Relaxed crystal structures

Ca3HgBi2 (P-3m1), relaxed in r2SCAN:
{"group": "P-3m1", "cell": {"a": 5.328, "c": 14.898}, "sites": [["Ca", "2c", 0, 0, 0.2452], ["Ca", "2d", "1/3", "2/3", 0.0754], ["Ca", "2d", "1/3", "2/3", 0.5844], ["Hg", "2d", "1/3", "2/3", 0.8371], ["Bi", "1a", 0, 0, 0], ["Bi", "1b", 0, 0, 0.5], ["Bi", "2d", "1/3", "2/3", 0.297]]}
